Relaxed crystal structures

Ga4O5 (R-3m), relaxed in r2SCAN:
{"group": "R-3m", "cell": {"a": 3.026, "c": 39.701}, "sites": [["Ga", "6c", 0, 0, 0.2983], ["Ga", "6c", 0, 0, 0.4688], ["O", "3a", 0, 0, 0], ["O", "6c", 0, 0, 0.2163], ["O", "6c", 0, 0, 0.3859]]}

Ga4O5 (C2/m), relaxed in r2SCAN:
{"group": "C2/m", "cell": {"a": 14.793, "b": 3.057, "c": 9.976, "beta": 110.78}, "sites": [["Ga", "4i", 0.2645, 0, 0.141], ["Ga", "4i", 0.639, 0, 0.3178], ["Ga", "4i", 0.9618, 0, 0.0906], ["Ga", "4i", 0.9134, 0, 0.4359], ["O", "4i", 0.6958, 0, 0.1836], ["O", "4i", 0.8281, 0, 0.0673], ["O", "4i", 0.3562, 0, 0.3344], ["O", "4i", 0.5054, 0, 0.2111], ["O", "4i", 0.1547, 0, 0.4268]]}

Ga4O5 (Pnma), relaxed in r2SCAN:
{"group": "Pnma", "cell": {"a": 5.04, "b": 18.321, "c": 5.531}, "sites": [["Ga", "8d", 0.0352, 0.0618, 0.929], ["Ga", "8d", 0.0367, 0.1619, 0.4259], ["O", "8d", 0.3897, 0.09, 0.8727], ["O", "8d", 0.3882, 0.1359, 0.3753], ["O", "4c", 0.9314, 0.25, 0.5114]]}

Ga4O5 (Cm), relaxed in r2SCAN:
{"group": "Cm", "cell": {"a": 93.827, "b": 3.028, "c": 5.806, "beta": 97.05}, "sites": [["Ga", "2a", 0.0117, 0, 0.79], ["Ga", "2a", 0.5843, -0.5, 0.7004], ["Ga", "2a", 0.1396, 0, 0.5475], ["Ga", "2a", 0.7036, 0, 0.926], ["Ga", "2a", 0.2764, -0.5, 0.8359], ["Ga", "2a", 0.8318, 0, 0.683], ["Ga", "2a", 0.4034, -0.5, 0.5766], ["Ga", "2a", 0.5201, 0, 0.3217], ["Ga", "2a", 0.0756, -0.5, 0.1689], ["Ga", "2a", 0.6483, 0, 0.0791], ["Ga", "2a", 0.2124, 0, 0.4576], ["Ga", "2a", 0.7677, -0.5, 0.3045], ["Ga", "2a", 0.3404, 0, 0.2124], ["Ga", "2a", 0.8965, -0.5, 0.0643], ["Ga", "2a", 0.0523, -0.5, 0.6211], ["Ga", "2a", 0.6077, 0, 0.4682], ["Ga", "2a", 0.1717, 0, 0.8466], ["Ga", "2a", 0.7445, -0.5, 0.7569], ["Ga", "2a", 0.2998, 0, 0.604], ["Ga", "2a", 0.8719, -0.5, 0.5156], ["Ga", "2a", 0.5436, -0.5, 0.09], ["Ga", "2a", 0.1164, 0, -0.0002], ["Ga", "2a", 0.6804, 0, 0.3783], ["Ga", "2a", 0.2358, -0.5, 0.2252], ["Ga", "2a", 0.8085, 0, 0.1355], ["Ga", "2a", 0.3641, -0.5, -0.0145], ["Ga", "2a", 0.9874, 0, 0.2418], ["Ga", "2a", 0.4793, 0, 0.7256], ["Ga", "2a", 0.9634, 0, 0.9647], ["Ga", "2a", 0.9635, 0, 0.4227], ["Ga", "2a", 0.4391, 0, -0.1057], ["Ga", "2a", 0.4391, 0, 0.3939], ["O", "2a", 0.5003, 0, 0.771], ["O", "2a", 0.0635, 0, 0.636], ["O", "2a", 0.6284, 0, 0.5326], ["O", "2a", 0.1925, 0, 0.9111], ["O", "2a", 0.7556, 0, 0.7717], ["O", "2a", 0.3206, 0, 0.6678], ["O", "2a", 0.883, 0, 0.5319], ["O", "2a", 0.0221, 0, 0.0841], ["O", "2a", 0.585, 0, -0.0896], ["O", "2a", 0.1502, 0, -0.1587], ["O", "2a", 0.7142, 0, 0.2198], ["O", "2a", 0.2771, 0, 0.0462], ["O", "2a", 0.8423, 0, 0.9778], ["O", "2a", 0.4059, 0, 0.7993], ["O", "2a", 0.0211, 0, 0.5323], ["O", "2a", 0.5861, 0, 0.4628], ["O", "2a", 0.149, 0, 0.2891], ["O", "2a", 0.7131, 0, 0.6677], ["O", "2a", 0.2783, 0, 0.5984], ["O", "2a", 0.8413, 0, 0.4247], ["O", "2a", 0.4062, 0, 0.3654], ["O", "2a", 0.5417, 0, 0.3269], ["O", "2a", 0.1069, 0, 0.258], ["O", "2a", 0.6698, 0, 0.0845], ["O", "2a", 0.2339, 0, 0.463], ["O", "2a", 0.7991, 0, 0.394], ["O", "2a", 0.362, 0, 0.2192], ["O", "2a", 0.5428, 0, 0.8795], ["O", "2a", 0.1058, 0, 0.7059], ["O", "2a", 0.671, 0, 0.6366], ["O", "2a", 0.235, 0, 1.0151], ["O", "2a", 0.7979, 0, 0.8414], ["O", "2a", 0.3629, 0, 0.7761], ["O", "2a", 0.0644, 0, 0.154], ["O", "2a", 0.6275, 0, 0.0146], ["O", "2a", 0.1916, 0, 0.3931], ["O", "2a", 0.7565, 0, 0.2896], ["O", "2a", 0.3196, 0, 0.1507], ["O", "2a", 0.8851, 0, 0.044], ["O", "2a", 0.4994, 0, 0.2604]]}

Ga4O5 (Pc), relaxed in r2SCAN:
{"group": "Pc", "cell": {"a": 31.68, "b": 5.128, "c": 5.242, "beta": 96.75}, "sites": [["Ga", "2a", 0.0241, 0.7557, 0.239], ["Ga", "2a", 0.9767, 0.7355, 0.7485], ["Ga", "2a", 0.1389, 0.2463, 0.8831], ["Ga", "2a", 0.0906, 0.2501, 0.3951], ["Ga", "2a", 0.2537, 0.7501, 0.5274], ["Ga", "2a", 0.2054, 0.7463, 0.0395], ["Ga", "2a", 0.3676, 0.235, 0.1739], ["Ga", "2a", 0.3202, 0.2558, 0.6835], ["Ga", "2a", 0.4339, 0.6987, 0.3507], ["Ga", "2a", 0.9104, 0.199, 0.5721], ["Ga", "2a", 0.506, 0.8237, 0.3118], ["Ga", "2a", 0.5678, 0.3201, 0.3551], ["Ga", "2a", 0.6406, 0.1855, 0.4664], ["Ga", "2a", 0.7022, 0.6856, 0.5102], ["Ga", "2a", 0.7751, 0.8183, 0.5046], ["Ga", "2a", 0.8369, 0.3223, 0.5509], ["O", "2a", 0.0012, 0.0563, 0.002], ["O", "2a", 0.0345, 0.5951, 0.8886], ["O", "2a", 0.9637, 0.608, 0.1067], ["O", "2a", 0.1146, 0.5538, 0.6378], ["O", "2a", 0.1497, 0.1006, 0.5294], ["O", "2a", 0.0803, 0.0982, 0.7473], ["O", "2a", 0.2297, 0.0538, 0.2847], ["O", "2a", 0.264, 0.5982, 0.1752], ["O", "2a", 0.1946, 0.6006, 0.3931], ["O", "2a", 0.3432, 0.5565, 0.9205], ["O", "2a", 0.3805, 0.1085, 0.8159], ["O", "2a", 0.3098, 0.0951, 0.0339], ["O", "2a", 0.4225, 0.6227, 0.6904], ["O", "2a", 0.922, 0.121, 0.2321], ["O", "2a", 0.5227, 0.8627, 0.9791], ["O", "2a", 0.5513, 0.3634, -0.0035], ["O", "2a", 0.6565, 0.1328, 0.8246], ["O", "2a", 0.6863, 0.6328, 0.846], ["O", "2a", 0.7924, 0.8683, 0.173], ["O", "2a", 0.8193, 0.3683, 0.1939]]}

Ga4O5 (P21), relaxed in r2SCAN:
{"group": "P2_1", "cell": {"a": 31.705, "b": 5.012, "c": 5.388, "beta": 96.6}, "sites": [["Ga", "2a", 0.0811, 0.7502, 0.06], ["Ga", "2a", 0.0811, 0.2472, 0.5601], ["Ga", "2a", 0.0333, 0.7474, 0.5788], ["Ga", "2a", 0.0333, 0.25, 0.0789], ["Ga", "2a", 0.1945, 0.237, 0.7026], ["Ga", "2a", 0.1946, 0.7588, 0.1993], ["Ga", "2a", 0.1477, 0.255, 0.2176], ["Ga", "2a", 0.1478, 0.7417, 0.7164], ["Ga", "2a", 0.2618, 0.7006, 0.8841], ["Ga", "2a", 0.2608, 0.2945, 0.3822], ["Ga", "2a", 0.3349, 0.7889, 0.8218], ["Ga", "2a", 0.3365, 0.2761, 0.4549], ["Ga", "2a", 0.3966, 0.7798, 0.3646], ["Ga", "2a", 0.3975, 0.2859, -0.0031], ["Ga", "2a", 0.4691, 0.7073, 0.5449], ["Ga", "2a", 0.4696, 0.2091, 0.9137], ["O", "2a", 0.0573, 0.0523, 0.8203], ["O", "2a", 0.0574, 0.9451, 0.3203], ["O", "2a", 0.0916, 0.5957, 0.7096], ["O", "2a", 0.0915, 0.4017, 0.2098], ["O", "2a", 0.0224, 0.5975, 0.93], ["O", "2a", 0.0224, 0.3999, 0.4302], ["O", "2a", 0.1704, 0.5542, 0.4518], ["O", "2a", 0.1703, 0.4427, 0.9529], ["O", "2a", 0.2078, 0.1029, 0.3463], ["O", "2a", 0.2078, 0.8926, 0.8472], ["O", "2a", 0.1372, 0.0925, 0.5669], ["O", "2a", 0.1372, 0.905, 0.0668], ["O", "2a", 0.2494, 0.6154, 0.2107], ["O", "2a", 0.2489, 0.3817, 0.7131], ["O", "2a", 0.3538, 0.1369, 0.776], ["O", "2a", 0.3519, 0.6367, 0.5256], ["O", "2a", 0.3808, 0.1373, 0.2943], ["O", "2a", 0.3792, 0.6377, 0.0439], ["O", "2a", 0.4857, 0.3507, 0.6127], ["O", "2a", 0.485, 0.8502, 0.8679]]}

Ga4O5 (C2/c), relaxed in r2SCAN:
{"group": "C2/c", "cell": {"a": 19.353, "b": 8.64, "c": 5.235, "beta": 102.37}, "sites": [["Ga", "4e", 0, 0.5871, 0.25], ["Ga", "4e", 0, 0.2383, 0.25], ["Ga", "8f", 0.0882, 0.0947, 0.8132], ["Ga", "8f", 0.2153, 0.1259, 0.2519], ["Ga", "8f", 0.1577, 0.3826, 0.2856], ["O", "8f", 0.0606, 0.9129, 0.632], ["O", "8f", 0.0549, 0.2596, 0.6124], ["O", "8f", 0.0568, 0.5868, 0.6398], ["O", "8f", 0.1842, 0.0582, 0.9035], ["O", "8f", 0.1887, 0.4348, 0.6439]]}

Ga4O5 (P21), relaxed in r2SCAN:
{"group": "P2_1", "cell": {"a": 8.949, "b": 5.107, "c": 5.572, "beta": 94.31}, "sites": [["Ga", "2a", 0.0703, -0.0057, 0.5898], ["Ga", "2a", 0.1211, 0.5, 0.9409], ["Ga", "2a", 0.4102, 0.9145, 0.4079], ["Ga", "2a", 0.3919, 0.4316, 0.0595], ["O", "2a", 0.0797, 0.3521, 0.6291], ["O", "2a", 0.0297, 0.8367, 0.8814], ["O", "2a", 0.4829, 0.5843, 0.3447], ["O", "2a", 0.4619, 0.0864, 0.1304], ["O", "2a", 0.2221, 0.8484, 0.4545]]}

Ga4O5 (Pnma), relaxed in r2SCAN:
{"group": "Pnma", "cell": {"a": 11.084, "b": 3.081, "c": 12.681}, "sites": [["Ga", "4c", 0.0815, 0.25, 0.0813], ["Ga", "4c", 0.0873, 0.25, 0.7696], ["Ga", "4c", 0.1549, 0.25, 0.349], ["Ga", "4c", 0.2997, 0.25, 0.0735], ["O", "4c", 0.021, 0.25, 0.9168], ["O", "4c", 0.0379, 0.25, 0.2454], ["O", "4c", 0.1215, 0.25, 0.6203], ["O", "4c", 0.3073, 0.25, 0.2915], ["O", "4c", 0.3531, 0.25, 0.929]]}
